Relaxed structures: RbScCuN2

In RbScCuN2, every Sc atom was replaced by Ga, Y or In. Each began in the structure of RbScCuN2, and the atoms and the lattice relaxed within its symmetry.

RbGaCuN2 (P-4m2), held on the lattice of RbScCuN2, relaxed in LDA (VASP):
{"group": "P-4m2", "cell": {"a": 3.778, "c": 6.172}, "sites": [["Cu", "1a", 0, 0, 0], ["Ga", "1b", 0.5, 0.5, 0], ["N", "2g", 0, 0.5, 0.1033], ["Rb", "1d", 0, 0, 0.5]]}
